Relaxed point defects in SrTi3O7 (Cm)

Each is one defect in a periodic cell, named by the atoms that it adds and removes. Nearby atoms may have rearranged, and its site needn't be the most stable one. Unless it was free, the lattice is the bulk crystal's, which may come from another functional.

One interstitial H atom (HO70Sr10Ti30, charge +1), loosely relaxed in r2SCAN:
111
Lattice="-3.9164 0 9.4244 -7.3785 9.5966 -0.0244 -7.3785 -9.5966 -0.0244" pbc="T T T"
Sr -7.354 -7.67 0.046
Sr -7.395 -3.857 0.08
Sr -7.4 0.014 0.097
Sr -7.389 3.852 0.067
Sr -7.344 7.69 0.056
O -10.275 -3.843 0.375
O -10.273 -0.004 0.373
O -2.892 1.895 0.409
O -10.278 3.848 0.364
O -2.955 -1.914 0.474
Ti -10.083 -5.77 0.637
Ti -10.087 1.946 0.649
Ti -10.08 5.787 0.648
Ti -10.092 -1.934 0.661
Ti -2.736 0.013 0.784
O -5.851 -5.76 0.863
O -5.894 -1.934 0.879
O -13.178 0.003 0.884
O -5.861 1.938 0.884
O -5.848 5.753 0.867
O -1.014 0.02 1.524
O -8.426 -5.766 1.607
O -8.441 -1.916 1.64
O -8.43 1.923 1.62
O -8.425 5.769 1.602
O -11.031 -5.768 2.256
O -11.043 -1.926 2.255
O -11.033 1.924 2.261
O -11.039 5.727 2.254
O -3.642 0.006 2.363
Ti -14.261 0.004 2.639
Ti -6.937 -5.766 2.685
O -6.574 -3.842 2.706
O -13.954 -1.92 2.665
Ti -6.935 -1.942 2.68
O -6.556 -0.003 2.707
O -13.951 1.919 2.671
Ti -6.94 1.948 2.692
O -6.571 3.841 2.707
Ti -6.923 5.767 2.671
Ti -4.68 -3.861 3.705
Ti -12.063 -1.927 3.693
Ti -4.771 0.008 3.713
Ti -12.061 1.924 3.688
Ti -4.684 3.839 3.701
O -12.59 -3.842 3.834
O -12.6 0 3.828
O -12.602 3.832 3.843
O -5.208 -1.924 3.86
O -5.214 1.921 3.863
O -15.19 -0.009 4.307
O -7.823 -5.751 4.37
O -7.821 -1.927 4.406
O -7.817 1.913 4.384
O -7.81 5.755 4.365
O -10.837 -1.917 5.046
O -10.831 5.73 5.043
O -10.843 -5.772 5.055
O -3.422 0.02 5.084
O -10.85 1.917 5.062
O -6.026 0.002 5.539
Sr -9.205 7.621 5.536
Sr -9.181 -7.631 5.593
Sr -9.274 -3.849 5.643
O -6.08 -3.832 5.61
O -13.455 -1.922 5.576
Sr -9.262 -0.001 5.648
O -13.484 1.913 5.584
O -6.087 3.826 5.615
Ti -13.858 -3.85 5.694
Ti -6.454 -1.922 5.685
Ti -13.887 -0.007 5.694
Ti -6.488 1.912 5.735
Ti -13.857 3.845 5.702
Sr -9.254 3.822 5.67
O -4.573 -1.916 6.65
O -12.026 -3.843 6.675
O -12.06 -0.004 6.679
O -4.663 1.895 6.742
O -12.052 3.837 6.685
Ti -4.334 0.006 6.758
Ti -11.853 -5.762 6.893
Ti -11.855 -1.918 6.898
O -15.134 -0.016 6.943
Ti -11.868 1.913 6.899
Ti -11.842 5.763 6.891
O -7.687 -5.755 6.995
O -7.675 1.856 7.018
O -7.675 5.774 6.998
O -7.513 -1.765 7.092
O -10.117 -1.922 7.63
O -10.168 -5.762 7.673
O -10.173 1.923 7.682
O -10.158 5.699 7.677
O -17.626 0.041 7.772
H -6.314 -0.73 7.949
O -5.601 -0.185 8.37
O -12.753 -5.767 8.488
O -12.712 -1.924 8.503
O -12.755 1.918 8.496
O -12.752 5.813 8.479
Ti -8.603 -5.746 8.884
O -8.32 -3.827 8.914
O -15.701 -1.923 8.916
Ti -8.64 -1.917 8.908
Ti -15.941 0.004 8.888
O -15.691 1.922 8.912
Ti -8.627 1.906 8.898
O -8.3 3.828 8.931
Ti -8.602 5.746 8.882
O -8.368 0.001 9.009

One interstitial H atom (HO70Sr10Ti30, charge -1), loosely relaxed in r2SCAN:
111
Lattice="-3.9164 0 9.4244 -7.3785 9.5966 -0.0244 -7.3785 -9.5966 -0.0244" pbc="T T T"
Sr -7.472 -7.588 0.142
Sr -7.387 -3.798 0.073
Sr -7.355 0.017 0.074
Sr -7.384 3.838 0.078
Sr -7.466 7.641 0.137
O -10.323 0.012 0.332
O -10.285 -3.829 0.393
O -2.882 -1.895 0.387
O -2.882 1.923 0.403
O -10.301 3.848 0.382
Ti -10.094 -5.699 0.645
Ti -10.117 -1.852 0.604
Ti -10.139 1.872 0.598
Ti -10.094 5.731 0.629
O -13.32 0.031 0.725
Ti -2.699 0.014 0.687
O -5.861 -5.721 0.866
O -5.831 -1.9 0.862
O -5.836 1.933 0.863
O -5.853 5.762 0.87
O -8.429 -5.703 1.625
O -8.406 -1.868 1.602
O -8.419 1.897 1.609
O -8.438 5.728 1.625
O -1.068 0.025 1.658
O -11.039 -5.766 2.264
O -11.01 -1.893 2.271
O -3.646 0.01 2.311
O -11.024 1.919 2.259
O -11.037 5.8 2.256
Ti -14.268 0.023 2.613
O -13.942 1.941 2.648
Ti -6.912 -5.71 2.675
O -6.562 -3.805 2.701
O -13.941 -1.902 2.653
Ti -6.951 -1.883 2.698
O -6.535 0.021 2.706
Ti -6.961 1.923 2.698
O -6.568 3.843 2.701
Ti -6.926 5.754 2.674
Ti -4.686 -3.81 3.706
Ti -12.063 -1.909 3.666
Ti -4.681 0.02 3.741
Ti -12.055 1.946 3.679
Ti -4.693 3.849 3.712
O -12.599 -3.82 3.828
O -12.591 0.018 3.81
O -12.586 3.86 3.82
O -5.194 -1.895 3.873
O -5.193 1.933 3.876
O -7.818 -5.732 4.348
O -15.184 0.028 4.29
O -7.823 -1.871 4.367
O -7.806 1.904 4.387
O -7.815 5.752 4.357
O -10.837 -5.701 5.048
O -10.832 1.934 5.049
O -10.855 -1.894 5.058
O -3.406 0.036 5.119
O -10.84 5.754 5.056
Sr -9.215 -7.591 5.483
O -13.462 1.934 5.538
Sr -9.213 7.662 5.49
O -6.105 -3.829 5.588
O -13.5 -1.89 5.574
Sr -9.251 0.019 5.65
O -6.004 0.013 5.62
O -6.086 3.853 5.6
Ti -13.864 -3.829 5.696
Sr -9.245 -3.795 5.705
Ti -6.466 -1.875 5.743
Ti -13.882 0.029 5.657
Sr -9.234 3.843 5.719
Ti -13.862 3.868 5.687
Ti -6.444 1.896 5.75
O -12.065 -3.801 6.665
O -4.748 -1.953 6.676
O -12.071 0.023 6.661
O -4.663 1.964 6.692
O -12.075 3.836 6.652
Ti -11.858 -5.751 6.891
Ti -11.869 -1.895 6.885
O -15.158 0.106 6.888
Ti -11.863 1.936 6.886
Ti -11.85 5.773 6.892
O -7.693 -5.764 6.98
O -7.706 -1.877 6.992
Ti -4.235 -0.012 6.989
O -7.668 1.914 7.011
O -7.696 5.779 6.991
O -10.121 8.569 7.631
H -10.153 -8.517 7.7
O -10.174 -5.633 7.676
O -10.185 -1.9 7.677
O -10.171 1.938 7.67
O -10.181 5.575 7.687
O -12.757 -5.716 8.49
O -12.758 -1.892 8.489
O -5.23 0.029 8.522
O -12.755 1.931 8.487
O -12.761 5.738 8.491
Ti -16.202 -0.014 8.637
Ti -8.625 -5.761 8.872
O -8.302 -3.819 8.92
O -15.632 -1.933 8.941
Ti -8.593 -1.902 8.889
O -8.304 0.018 8.941
O -15.688 1.948 8.923
Ti -8.588 1.933 8.896
O -8.291 3.847 8.939
Ti -8.625 5.781 8.874

One interstitial H atom (HO70Sr10Ti30, atomic moments summing to 0.5 μB), loosely relaxed in r2SCAN:
111
Lattice="-3.9164 0 9.4244 -7.3785 9.5966 -0.0244 -7.3785 -9.5966 -0.0244" pbc="T T T"
Sr -7.382 -7.687 0.078
Sr -7.384 -3.832 0.078
Sr -7.383 -0.004 0.076
Sr -7.377 3.838 0.079
Sr -7.376 7.681 0.07
O -10.285 -3.84 0.375
O -2.91 -1.918 0.391
O -10.285 -0.002 0.362
O -2.911 1.918 0.401
O -10.292 3.835 0.379
Ti -10.092 -5.76 0.643
Ti -10.084 -1.918 0.645
Ti -10.085 1.917 0.637
Ti -10.077 5.762 0.606
Ti -2.705 0 0.667
O -13.232 -0.001 0.838
O -5.861 -5.759 0.862
O -5.854 -1.918 0.868
O -5.859 1.919 0.866
O -5.852 5.756 0.866
O -8.43 -5.761 1.601
O -8.432 -1.915 1.602
O -1.052 -0.001 1.628
O -8.431 1.914 1.6
O -8.425 5.771 1.593
O -11.045 1.89 2.244
O -11.027 5.755 2.248
O -11.042 -5.76 2.251
O -11.036 -1.917 2.254
O -3.659 -0.007 2.277
Ti -6.936 -5.762 2.69
O -6.575 -3.839 2.692
O -13.949 -1.919 2.668
Ti -6.933 -1.917 2.685
Ti -14.308 -0.001 2.659
O -6.576 0 2.694
O -13.954 1.918 2.669
Ti -6.935 1.919 2.688
O -6.579 3.839 2.694
Ti -6.936 5.763 2.684
H -9.65 3.93 3.055
Ti -4.683 -3.841 3.685
Ti -12.063 -1.922 3.683
Ti -4.686 0 3.705
Ti -12.064 1.92 3.68
Ti -4.691 3.839 3.705
O -12.595 -3.839 3.828
O -12.599 -0.001 3.831
O -12.597 3.836 3.82
O -5.221 -1.921 3.851
O -5.219 1.917 3.852
O -15.205 -0.002 4.338
O -7.827 -5.762 4.369
O -7.829 -1.921 4.364
O -7.824 1.911 4.371
O -7.822 5.771 4.368
O -10.84 -5.76 5.043
O -10.837 -1.919 5.049
O -10.839 1.914 5.049
O -3.46 -0.005 5.07
O -10.847 5.755 5.055
O -6.094 -3.841 5.597
O -13.459 -1.92 5.568
O -6.081 -0.003 5.592
O -13.462 1.918 5.567
O -6.087 3.837 5.594
Sr -9.251 7.674 5.643
Sr -9.258 -7.68 5.657
Ti -13.866 -3.838 5.691
Sr -9.26 -3.839 5.657
Ti -6.491 -1.923 5.714
Ti -13.867 0 5.687
Sr -9.253 -0.004 5.653
Ti -6.486 1.914 5.716
Ti -13.867 3.837 5.694
Sr -9.244 3.832 5.685
O -12.037 -3.841 6.668
O -4.666 -1.923 6.697
O -12.042 -0.002 6.673
O -4.654 1.918 6.69
O -12.036 3.837 6.671
Ti -11.861 -5.76 6.888
Ti -11.861 -1.922 6.891
Ti -4.479 -0.002 6.914
Ti -11.859 1.917 6.886
Ti -11.85 5.755 6.872
O -7.681 -5.762 6.999
O -7.686 -1.914 6.997
O -15.06 -0.002 6.969
O -7.677 1.918 7.002
O -7.685 5.759 6.997
O -17.546 -0.012 7.642
O -10.17 -5.758 7.67
O -10.172 -1.92 7.673
O -10.169 1.909 7.671
O -10.176 5.77 7.678
O -12.754 -5.761 8.484
O -12.76 -1.925 8.481
O -5.378 0.001 8.506
O -12.754 1.922 8.482
O -12.762 5.749 8.481
Ti -8.613 -5.762 8.888
O -8.323 -3.839 8.925
O -15.704 -1.921 8.905
Ti -8.618 -1.917 8.885
Ti -15.993 -0.002 8.857
O -8.327 0 8.931
O -15.707 1.918 8.897
Ti -8.613 1.916 8.887
O -8.328 3.838 8.924
Ti -8.606 5.762 8.888
